Relaxed structures from a DFT study of interstitial C at the Σ3 (112)[1-10] symmetric tilt grain boundary in CsCl-type RhAl

They can include metastable forms and reference structures, such as a clean host or a free molecule. Learned potentials proposed many of the starting structures, and made any amorphous part.

A slab (Al96CRh96), relaxed in r2SCAN with the first 24 atoms held:
193
Lattice="8.4246 5.159 0 -8.4246 5.159 0 0 0 41.01" pbc="T T F"
Rh -4.213 4.344 18.525
Rh 0 4.344 18.525
Rh 4.213 4.344 18.525
Rh 0 9.503 18.525
Al 0 1.785 18.557
Al -4.212 6.944 18.557
Al 0 6.944 18.557
Al 4.212 6.944 18.557
Rh -2.107 2.648 19.896
Rh 2.106 2.648 19.896
Al -6.319 5.22 19.896
Al -2.106 5.22 19.896
Al 2.106 5.22 19.896
Al 6.318 5.22 19.896
Rh -2.106 7.807 19.896
Rh 2.106 7.807 19.896
Al 0 1.784 21.236
Al -4.212 6.943 21.236
Al 0 6.943 21.236
Al 4.212 6.943 21.236
Rh -4.213 4.344 21.27
Rh 0 4.344 21.27
Rh 4.213 4.344 21.27
Rh 0 9.503 21.27
Al -4.215 3.421 6.513
Al -0.003 3.421 6.513
Al 4.209 3.421 6.513
Al -0.003 8.58 6.513
Rh -0.003 0.831 6.588
Rh -4.215 5.99 6.588
Rh -0.003 5.99 6.588
Rh 4.209 5.99 6.588
Al -2.11 1.673 7.526
Al 2.102 1.673 7.526
Al -2.11 6.832 7.526
Al 2.102 6.832 7.526
Rh -6.322 4.229 7.652
Rh -2.109 4.229 7.652
Rh 2.103 4.229 7.652
Rh 6.315 4.229 7.652
Rh -0.005 2.566 8.915
Al -4.217 5.152 8.858
Al -0.005 5.152 8.858
Al 4.207 5.152 8.858
Rh -4.218 7.725 8.915
Rh -0.005 7.725 8.915
Rh 4.207 7.725 8.915
Al -0.005 10.311 8.858
Al -2.111 3.438 10.038
Al 2.101 3.438 10.038
Al -2.111 8.597 10.038
Al 2.101 8.597 10.038
Rh -6.323 6.021 10.101
Rh -2.111 6.021 10.101
Rh 2.101 6.021 10.101
Rh 6.313 6.021 10.101
Al -0.004 1.72 11.295
Rh -4.217 4.299 11.304
Rh -0.005 4.299 11.305
Rh 4.208 4.299 11.304
Al -4.217 6.879 11.295
Al -0.004 6.879 11.295
Al 4.208 6.879 11.295
Rh -0.005 9.458 11.304
Rh -2.11 2.598 12.522
Rh 2.102 2.598 12.522
Al -6.322 5.17 12.501
Al -2.11 5.17 12.501
Al 2.102 5.17 12.501
Al 6.314 5.17 12.501
Rh -2.11 7.757 12.522
Rh 2.102 7.757 12.522
Rh -0.003 0.873 13.721
Al -4.216 3.46 13.721
Al -0.003 3.46 13.721
Al 4.209 3.46 13.721
Rh -4.216 6.032 13.721
Rh -0.003 6.032 13.721
Rh 4.209 6.032 13.721
Al -0.003 8.619 13.721
Al -2.109 1.742 14.948
Al 2.104 1.742 14.948
Rh -6.321 4.328 14.945
Rh -2.108 4.328 14.945
Rh 2.104 4.328 14.946
Rh 6.316 4.328 14.945
Al -2.109 6.901 14.948
Al 2.104 6.901 14.948
Rh -4.214 2.606 16.123
Rh -0.002 2.606 16.123
Rh 4.211 2.606 16.123
Rh -0.002 7.765 16.123
Al -0.002 0.032 16.169
Al -4.214 5.191 16.169
Al -0.002 5.191 16.169
Al 4.211 5.191 16.169
Al -2.107 3.475 17.414
Al 2.106 3.475 17.414
Rh -6.319 6.068 17.387
Rh -2.107 6.068 17.387
Rh 2.105 6.068 17.387
Rh 6.317 6.068 17.387
Al -2.107 8.634 17.414
Al 2.105 8.634 17.413
Al -2.107 3.473 22.378
Al 2.105 3.473 22.378
Rh -6.32 6.066 22.406
Rh -2.108 6.066 22.407
Rh 2.105 6.066 22.407
Rh 6.317 6.066 22.406
Al -2.107 8.632 22.378
Al 2.106 8.633 22.378
Al -0.003 0.03 23.625
Al -4.215 5.188 23.626
Al -0.003 5.188 23.624
Al 4.21 5.188 23.626
Rh -4.214 2.604 23.672
Rh -0.003 2.602 23.671
Rh 4.21 2.603 23.672
Rh -0.002 7.762 23.67
Al -2.11 1.736 24.843
Al 2.103 1.736 24.843
Al -2.11 6.895 24.841
Al 2.103 6.895 24.841
Rh -6.321 4.32 24.851
Rh -2.11 4.319 24.853
Rh 2.103 4.32 24.852
Rh 6.315 4.32 24.851
Rh -0.005 0.87 26.072
Al -4.216 3.456 26.078
Al -0.004 3.453 26.07
Al 4.207 3.456 26.078
Rh -4.218 6.03 26.073
Rh -0.005 6.03 26.067
Rh 4.209 6.03 26.072
Al -0.004 8.614 26.072
Rh -2.112 2.585 27.284
Rh 2.1 2.585 27.284
Al -6.322 5.165 27.285
Al -2.114 5.164 27.282
Al 2.103 5.165 27.282
Al 6.311 5.165 27.285
Rh -2.113 7.744 27.278
Rh 2.102 7.744 27.278
Al -0.007 1.716 28.508
Rh -4.218 4.303 28.496
Rh -0.007 4.302 28.48
Rh 4.205 4.303 28.496
Al -4.222 6.878 28.514
Al -0.006 6.878 28.501
Al 4.208 6.878 28.513
Rh -0.007 9.465 28.485
Al -2.111 3.43 29.73
Al 2.096 3.429 29.73
Rh -6.322 6.009 29.706
Rh -2.121 6.007 29.696
Rh 2.105 6.007 29.696
Rh 6.307 6.01 29.706
Al -2.117 8.588 29.711
Al 2.101 8.588 29.711
Rh -0.008 2.56 30.911
Al -0.009 5.138 30.918
Rh -4.226 7.727 30.918
Rh -0.008 7.737 30.885
Rh 4.209 7.726 30.918
Al -4.212 5.149 30.995
Al 4.196 5.148 30.994
Al -0.008 10.3 30.957
Rh -6.315 4.272 32.087
Rh -2.104 4.28 32.117
Rh 2.086 4.28 32.115
Rh 6.297 4.272 32.087
Al -2.129 6.859 32.141
Al 2.112 6.86 32.142
Al -2.136 1.688 32.171
Al 2.118 1.687 32.171
Rh -0.007 5.986 33.234
Rh -0.01 0.74 33.336
Al -0.009 3.301 33.421
Rh -4.179 5.907 33.408
Rh 4.162 5.906 33.406
Al -0.008 8.534 33.422
Al -4.185 3.367 33.505
Al 4.17 3.367 33.507
Rh -2.127 7.696 34.408
Rh 2.111 7.698 34.408
Rh -2.108 2.443 34.457
Rh 2.09 2.445 34.455
Al -6.317 5.086 34.505
Al 6.296 5.086 34.506
Al -1.984 5.085 34.631
Al 1.969 5.084 34.63
C -0.008 4.761 34.963

A slab (Al96CRh96), relaxed in r2SCAN with the first 24 atoms held:
193
Lattice="8.4246 5.159 0 -8.4246 5.159 0 0 0 41.01" pbc="T T F"
Rh -4.213 4.344 18.525
Rh 0 4.344 18.525
Rh 4.213 4.344 18.525
Rh 0 9.503 18.525
Al 0 1.785 18.557
Al -4.212 6.944 18.557
Al 0 6.944 18.557
Al 4.212 6.944 18.557
Rh -2.107 2.648 19.896
Rh 2.106 2.648 19.896
Al -6.319 5.22 19.896
Al -2.106 5.22 19.896
Al 2.106 5.22 19.896
Al 6.318 5.22 19.896
Rh -2.106 7.807 19.896
Rh 2.106 7.807 19.896
Al 0 1.784 21.236
Al -4.212 6.943 21.236
Al 0 6.943 21.236
Al 4.212 6.943 21.236
Rh -4.213 4.344 21.27
Rh 0 4.344 21.27
Rh 4.213 4.344 21.27
Rh 0 9.503 21.27
C -0.006 4.774 5.151
Al -0.004 3.226 6.392
Al -4.223 3.412 6.52
Al 4.216 3.412 6.519
Rh -0.002 5.951 6.468
Al -0.005 8.507 6.464
Rh -0.004 0.739 6.592
Rh -4.229 5.982 6.585
Rh 4.222 5.982 6.585
Al -2.102 1.648 7.53
Al 2.094 1.648 7.528
Al -2.114 6.826 7.514
Al 2.107 6.825 7.516
Rh -6.321 4.205 7.666
Rh -2.11 4.216 7.674
Rh 2.101 4.216 7.675
Rh 6.312 4.205 7.666
Al -0.005 5.123 8.838
Rh -0.005 2.55 8.892
Al -4.217 5.141 8.858
Al 4.206 5.141 8.858
Rh -4.222 7.713 8.916
Rh -0.005 7.689 8.92
Rh 4.212 7.713 8.916
Al -0.005 10.281 8.869
Al -2.109 3.43 10.041
Al 2.099 3.429 10.042
Al -2.108 8.59 10.043
Al 2.098 8.59 10.043
Rh -6.324 6.016 10.105
Rh -2.112 6.019 10.107
Rh 2.102 6.019 10.107
Rh 6.314 6.016 10.106
Al -0.004 1.717 11.287
Rh -4.216 4.293 11.304
Rh -0.005 4.294 11.295
Rh 4.207 4.293 11.305
Al -4.217 6.873 11.296
Al -0.005 6.877 11.297
Al 4.208 6.873 11.296
Rh -0.005 9.46 11.318
Rh -2.108 2.595 12.525
Rh 2.1 2.596 12.525
Al -6.322 5.168 12.503
Al -2.111 5.166 12.501
Al 2.103 5.166 12.501
Al 6.315 5.168 12.503
Rh -2.111 7.754 12.526
Rh 2.103 7.753 12.526
Rh -0.003 0.873 13.727
Al -4.214 3.457 13.721
Al -0.003 3.458 13.718
Al 4.208 3.456 13.721
Rh -4.216 6.028 13.723
Rh -0.003 6.027 13.72
Rh 4.21 6.028 13.723
Al -0.003 8.617 13.724
Al -2.108 1.74 14.949
Al 2.103 1.74 14.949
Rh -6.32 4.325 14.947
Rh -2.108 4.326 14.947
Rh 2.104 4.326 14.947
Rh 6.316 4.326 14.947
Al -2.109 6.898 14.948
Al 2.104 6.898 14.948
Rh -4.214 2.604 16.124
Rh -0.001 2.606 16.125
Rh 4.21 2.604 16.124
Rh -0.002 7.762 16.124
Al -0.002 0.031 16.17
Al -4.214 5.19 16.169
Al -0.002 5.19 16.169
Al 4.21 5.19 16.17
Al -2.107 3.475 17.414
Al 2.106 3.475 17.414
Rh -6.319 6.068 17.388
Rh -2.107 6.068 17.388
Rh 2.105 6.068 17.388
Rh 6.317 6.068 17.388
Al -2.107 8.634 17.414
Al 2.105 8.634 17.414
Al -2.107 3.473 22.377
Al 2.105 3.473 22.377
Rh -6.32 6.066 22.406
Rh -2.107 6.066 22.406
Rh 2.105 6.066 22.406
Rh 6.317 6.067 22.406
Al -2.107 8.632 22.377
Al 2.105 8.632 22.377
Al -0.003 0.029 23.624
Al -4.215 5.188 23.624
Al -0.003 5.188 23.625
Al 4.21 5.188 23.625
Rh -4.215 2.603 23.671
Rh -0.002 2.603 23.671
Rh 4.21 2.603 23.671
Rh -0.002 7.761 23.671
Al -2.11 1.735 24.84
Al 2.103 1.735 24.84
Al -2.11 6.894 24.84
Al 2.102 6.894 24.84
Rh -6.322 4.319 24.85
Rh -2.11 4.319 24.851
Rh 2.103 4.318 24.851
Rh 6.315 4.319 24.85
Rh -0.005 0.87 26.07
Al -4.217 3.455 26.074
Al -0.005 3.454 26.074
Al 4.208 3.455 26.074
Rh -4.217 6.029 26.07
Rh -0.005 6.029 26.07
Rh 4.207 6.029 26.07
Al -0.005 8.614 26.074
Rh -2.112 2.583 27.28
Rh 2.1 2.583 27.28
Al -6.324 5.163 27.281
Al -2.112 5.164 27.281
Al 2.1 5.163 27.281
Al 6.312 5.164 27.281
Rh -2.112 7.742 27.28
Rh 2.1 7.742 27.28
Al -0.007 1.717 28.509
Rh -4.22 4.304 28.488
Rh -0.007 4.304 28.488
Rh 4.205 4.304 28.488
Al -4.219 6.876 28.509
Al -0.007 6.876 28.509
Al 4.205 6.876 28.509
Rh -0.007 9.463 28.488
Al -2.114 3.425 29.713
Al 2.098 3.425 29.713
Rh -6.326 6.004 29.701
Rh -2.114 6.004 29.701
Rh 2.098 6.004 29.701
Rh 6.31 6.004 29.701
Al -2.114 8.584 29.713
Al 2.098 8.584 29.713
Rh -0.009 2.566 30.905
Rh -4.221 7.725 30.905
Rh -0.009 7.725 30.905
Rh 4.204 7.725 30.905
Al -4.221 5.143 30.971
Al -0.009 5.143 30.971
Al 4.204 5.143 30.971
Al -0.009 10.302 30.971
Al -2.115 1.696 32.15
Al 2.097 1.695 32.149
Rh -6.327 4.269 32.091
Rh -2.115 4.269 32.091
Rh 2.097 4.269 32.091
Rh 6.309 4.269 32.091
Al -2.115 6.855 32.15
Al 2.097 6.854 32.149
Rh -0.007 0.772 33.356
Rh -4.219 5.931 33.356
Rh -0.007 5.931 33.356
Rh 4.205 5.931 33.356
Al -4.22 3.376 33.481
Al -0.008 3.376 33.481
Al 4.204 3.376 33.481
Al -0.008 8.535 33.481
Rh -2.113 2.535 34.419
Rh 2.099 2.534 34.419
Rh -2.113 7.694 34.419
Rh 2.099 7.693 34.419
Al -6.325 5.123 34.493
Al -2.113 5.124 34.493
Al 2.099 5.123 34.493
Al 6.311 5.124 34.493
